Relaxed structures: R-3m GeSb2Te4(0001) on R-3 CaSnO3(0001)

7 cells of GeSb2Te4(0001) on 4 of CaSnO3(0001), with [1-540] along [1-210]; the film is strained by −2.3% and −2.3% in the plane and +2.5% along its normal. The learned potential PET-MAD placed the film on the substrate, for up to three pairs of terminations. DFT then relaxed up to 6 Å on each side of the interface, with the rest of the substrate held and the rest of the film rigid, and the same atoms of each slab alone.

The interface (32 Ca, 14 Ge, 96 O, 28 Sb, 32 Sn and 56 Te atoms), relaxed in r2SCAN+rVV10:
258
Lattice="11.0071 0 0 -5.5036 9.5325 0 0 0 60.48" pbc="T T F"
Ca 0.001 -0.001 6.79
Ca 5.504 -0.001 6.79
Ca -2.751 4.766 6.79
Ca 2.753 4.766 6.79
O 3.435 0.041 7.457
O 8.938 0.041 7.457
O 1.07 1.768 7.46
O 6.574 1.768 7.46
O 3.75 2.955 7.46
O 9.254 2.955 7.46
O 0.683 4.807 7.457
O 6.187 4.807 7.457
O -1.681 6.534 7.46
O 3.822 6.534 7.46
O 0.999 7.722 7.46
O 6.502 7.722 7.46
Sn 0.001 3.176 8.481
Sn 5.505 3.176 8.481
Sn -2.751 7.942 8.481
Sn 2.753 7.942 8.481
Sn 2.752 1.588 8.696
Sn 8.256 1.588 8.696
Sn 0.001 6.354 8.696
Sn 5.504 6.354 8.696
O -0.977 1.83 9.766
O 4.527 1.83 9.766
O 1.655 3.001 9.767
O 7.159 3.001 9.767
O -0.673 4.697 9.768
O 4.83 4.697 9.768
O -3.729 6.596 9.766
O 1.775 6.596 9.766
O -1.096 7.768 9.767
O 4.407 7.768 9.767
O -3.425 9.463 9.768
O 2.079 9.463 9.768
Ca -2.751 4.765 10.717
Ca 2.753 4.765 10.717
Ca -5.502 9.531 10.717
Ca 0.001 9.531 10.717
Ca 0 3.178 11.594
Ca 5.504 3.178 11.594
Ca -2.752 7.944 11.594
Ca 2.752 7.944 11.594
O 3.876 0.171 12.532
O 9.379 0.171 12.532
O 0.962 1.324 12.532
O 6.465 1.324 12.532
O 3.418 3.271 12.532
O 8.921 3.271 12.532
O 1.124 4.937 12.532
O 6.628 4.937 12.532
O -1.79 6.091 12.532
O 3.713 6.091 12.532
O 0.666 8.037 12.532
O 6.17 8.037 12.532
Sn 2.752 1.589 13.505
Sn 8.255 1.589 13.505
Sn 0 6.355 13.505
Sn 5.504 6.355 13.505
Sn 0 0 13.885
Sn 5.504 0 13.885
Sn -2.752 4.766 13.885
Sn 2.752 4.766 13.885
O 1.79 0.264 14.859
O 7.294 0.264 14.859
O 4.379 1.418 14.859
O 9.883 1.418 14.859
O 2.086 3.084 14.859
O 7.589 3.084 14.859
O -0.962 5.031 14.859
O 4.542 5.031 14.859
O 1.628 6.184 14.859
O 7.131 6.184 14.859
O -0.666 7.85 14.859
O 4.837 7.85 14.859
Ca 0 3.178 15.796
Ca 5.504 3.178 15.796
Ca -2.752 7.944 15.796
Ca 2.752 7.944 15.796
Ca 2.752 1.589 16.679
Ca 8.255 1.589 16.679
Ca 0 6.355 16.679
Ca 5.504 6.355 16.679
O 0.666 1.683 17.616
O 6.17 1.683 17.616
O -1.628 3.348 17.616
O 3.876 3.348 17.616
O 0.962 4.502 17.616
O 6.465 4.502 17.616
O -2.086 6.449 17.616
O 3.418 6.449 17.616
O -4.38 8.114 17.616
O 1.124 8.114 17.616
O -1.79 9.268 17.616
O 3.713 9.268 17.616
Sn 0 0 18.59
Sn 5.504 0 18.59
Sn -2.752 4.766 18.59
Sn 2.752 4.766 18.59
Sn 0 3.178 18.97
Sn 5.504 3.178 18.97
Sn -2.752 7.944 18.97
Sn 2.752 7.944 18.97
O -0.666 1.495 19.943
O 4.838 1.495 19.943
O 1.79 3.442 19.943
O 7.294 3.442 19.943
O -1.124 4.596 19.943
O 4.379 4.596 19.943
O -3.418 6.261 19.943
O 2.086 6.261 19.943
O -0.962 8.208 19.943
O 4.542 8.208 19.943
O -3.876 9.362 19.943
O 1.628 9.362 19.943
Ca 2.768 1.587 20.893
Ca 8.25 1.604 20.892
Ca 5.494 6.344 20.89
Ca -0.002 6.356 20.872
Ca 10.999 0.004 21.675
Ca -2.733 4.759 21.773
Ca 2.745 4.791 21.773
Ca -0.005 9.523 21.772
O 3.43 0.072 22.73
O 6.624 1.77 22.681
O 3.713 2.925 22.685
O 9.245 2.923 22.72
O 0.655 4.811 22.706
O 6.175 4.876 22.685
O 3.852 6.55 22.723
O -1.668 6.553 22.712
O 1 7.691 22.705
O 9.069 0.061 22.872
O 1.015 1.633 22.884
O 6.417 7.857 22.887
Sn 5.508 3.192 23.742
Sn -0.015 3.191 23.84
Sn 2.737 7.931 23.84
Sn -2.726 7.953 23.839
Sn 2.783 1.601 24.035
Sn 8.236 1.613 24.036
Sn 5.488 6.346 24.036
Sn 0.001 6.35 23.989
Ca 0.022 0 24.97
O 4.552 1.843 24.992
O 1.71 3.032 25.02
O 7.168 3.051 24.979
O -0.675 4.748 25.037
O 4.807 4.696 24.99
O -3.746 6.559 25.028
O 1.728 6.569 25.032
O -1.054 7.727 25.043
O 1.995 9.507 25.007
O -1.067 1.911 25.12
O 4.367 7.663 25.123
O -3.279 9.505 25.135
Ca 5.436 0.002 25.729
Ca -2.73 4.764 25.729
Ca 2.77 4.799 25.736
Te 0.699 4.267 28.345
Te -2.398 7.027 28.316
Te -0.052 0.198 28.416
Te 3.847 1.561 28.354
Te 7.823 2.856 28.403
Te 4.712 5.678 28.374
Te 1.565 8.328 28.365
Sb -0.056 6.549 30.025
Sb 6.183 1.05 30.131
Sb 3.095 3.887 30.116
Sb 7.089 5.166 30.114
Sb -3.192 9.3 30.109
Sb -0.85 2.45 30.15
Sb 3.929 7.897 30.152
Te 8.605 0.651 32.172
Te 1.547 2.002 32.168
Te 5.465 3.368 32.16
Te -1.616 4.733 32.178
Te 2.315 6.081 32.17
Te 6.251 7.447 32.172
Te -0.82 8.809 32.177
Ge -0.039 0.193 33.874
Ge 3.892 1.554 33.874
Ge 7.823 2.916 33.874
Ge 0.747 4.278 33.874
Ge 4.678 5.64 33.874
Ge -2.398 7.002 33.874
Ge 1.533 8.363 33.874
Te 6.249 1.101 35.6
Te -0.827 2.462 35.6
Te 3.104 3.824 35.6
Te 7.036 5.186 35.6
Te -0.04 6.548 35.6
Te 3.891 7.909 35.6
Te -3.185 9.271 35.6
Sb 8.608 0.646 37.656
Sb 1.532 2.008 37.656
Sb 5.464 3.369 37.656
Sb -1.612 4.731 37.656
Sb 2.319 6.093 37.656
Sb 6.25 7.455 37.656
Sb -0.826 8.816 37.656
Te -0.04 0.192 39.399
Te 3.891 1.554 39.399
Te 7.822 2.915 39.399
Te 0.746 4.277 39.399
Te 4.677 5.639 39.399
Te -2.399 7.001 39.399
Te 1.532 8.363 39.399
Te 6.252 1.103 42.445
Te -0.824 2.465 42.445
Te 3.107 3.826 42.445
Te 7.038 5.188 42.445
Te -0.038 6.55 42.445
Te 3.893 7.912 42.445
Te -3.183 9.274 42.445
Sb 8.609 0.65 44.19
Sb 1.533 2.012 44.19
Sb 5.464 3.373 44.19
Sb -1.612 4.735 44.19
Sb 2.32 6.097 44.19
Sb 6.251 7.459 44.19
Sb -0.825 8.82 44.19
Te -0.039 0.194 46.245
Te 3.892 1.556 46.245
Te 7.823 2.917 46.245
Te 0.747 4.279 46.245
Te 4.678 5.641 46.245
Te -2.398 7.003 46.245
Te 1.533 8.364 46.245
Ge 6.25 1.101 47.972
Ge -0.826 2.462 47.972
Ge 3.105 3.824 47.972
Ge 7.037 5.186 47.972
Ge -0.039 6.548 47.972
Ge 3.892 7.909 47.972
Ge -3.184 9.271 47.972
Te 8.607 0.648 49.665
Te 1.531 2.01 49.665
Te 5.462 3.372 49.665
Te -1.614 4.734 49.665
Te 2.317 6.096 49.665
Te 6.248 7.457 49.665
Te -0.828 8.819 49.665
Sb -0.039 0.198 51.723
Sb 3.892 1.56 51.723
Sb 7.823 2.922 51.723
Sb 0.747 4.284 51.723
Sb 4.678 5.645 51.723
Sb -2.398 7.007 51.723
Sb 1.533 8.369 51.723
Te 6.25 1.101 53.465
Te -0.826 2.463 53.465
Te 3.106 3.825 53.465
Te 7.037 5.187 53.465
Te -0.039 6.549 53.465
Te 3.892 7.91 53.465
Te -3.184 9.272 53.465

The strained slab of R-3m GeSb2Te4(0001) alone (14 Ge, 28 Sb and 56 Te atoms), relaxed in r2SCAN+rVV10:
98
Lattice="11.0071 0 0 -5.5036 9.5325 0 0 0 38.4" pbc="T T F"
Te -0.051 0.225 6.656
Te 3.881 1.587 6.656
Te 7.812 2.948 6.656
Te 0.736 4.31 6.656
Te 4.667 5.672 6.656
Te -2.409 7.034 6.656
Te 1.522 8.395 6.656
Sb 6.243 1.135 8.398
Sb -0.833 2.496 8.398
Sb 3.099 3.858 8.398
Sb 7.03 5.22 8.398
Sb -0.046 6.582 8.398
Sb 3.885 7.943 8.398
Sb -3.191 9.305 8.398
Te 8.597 0.68 10.458
Te 1.521 2.042 10.458
Te 5.453 3.404 10.458
Te -1.623 4.766 10.458
Te 2.308 6.128 10.458
Te 6.239 7.489 10.458
Te -0.837 8.851 10.458
Ge -0.05 0.224 12.153
Ge 3.881 1.585 12.153
Ge 7.812 2.947 12.153
Ge 0.736 4.309 12.153
Ge 4.667 5.671 12.153
Ge -2.409 7.033 12.153
Ge 1.522 8.394 12.153
Te 6.238 1.131 13.879
Te -0.838 2.493 13.879
Te 3.094 3.855 13.879
Te 7.025 5.217 13.879
Te -0.051 6.579 13.879
Te 3.88 7.94 13.879
Te -3.196 9.302 13.879
Sb 8.598 0.677 15.935
Sb 1.522 2.039 15.935
Sb 5.453 3.4 15.935
Sb -1.623 4.762 15.935
Sb 2.308 6.124 15.935
Sb 6.239 7.486 15.935
Sb -0.837 8.848 15.935
Te -0.051 0.223 17.678
Te 3.88 1.585 17.678
Te 7.811 2.946 17.678
Te 0.735 4.308 17.678
Te 4.666 5.67 17.678
Te -2.41 7.032 17.678
Te 1.521 8.393 17.678
Te 6.241 1.134 20.724
Te -0.835 2.496 20.724
Te 3.096 3.857 20.724
Te 7.027 5.219 20.724
Te -0.049 6.581 20.724
Te 3.882 7.943 20.724
Te -3.194 9.305 20.724
Sb 8.598 0.681 22.469
Sb 1.522 2.043 22.469
Sb 5.454 3.404 22.469
Sb -1.622 4.766 22.469
Sb 2.309 6.128 22.469
Sb 6.24 7.49 22.469
Sb -0.836 8.851 22.469
Te -0.05 0.225 24.524
Te 3.881 1.587 24.524
Te 7.812 2.948 24.524
Te 0.736 4.31 24.524
Te 4.667 5.672 24.524
Te -2.409 7.034 24.524
Te 1.522 8.396 24.524
Ge 6.239 1.131 26.25
Ge -0.837 2.493 26.25
Ge 3.095 3.855 26.25
Ge 7.026 5.217 26.25
Ge -0.05 6.579 26.25
Ge 3.881 7.94 26.25
Ge -3.195 9.302 26.25
Te 8.596 0.679 27.944
Te 1.52 2.041 27.944
Te 5.451 3.403 27.944
Te -1.625 4.765 27.944
Te 2.306 6.127 27.944
Te 6.237 7.488 27.944
Te -0.839 8.85 27.944
Sb -0.05 0.229 30.002
Sb 3.881 1.591 30.002
Sb 7.812 2.953 30.002
Sb 0.736 4.314 30.002
Sb 4.667 5.676 30.002
Sb -2.409 7.038 30.002
Sb 1.522 8.4 30.002
Te 6.24 1.132 31.744
Te -0.836 2.494 31.744
Te 3.095 3.856 31.744
Te 7.026 5.218 31.744
Te -0.05 6.58 31.744
Te 3.881 7.941 31.744
Te -3.195 9.303 31.744
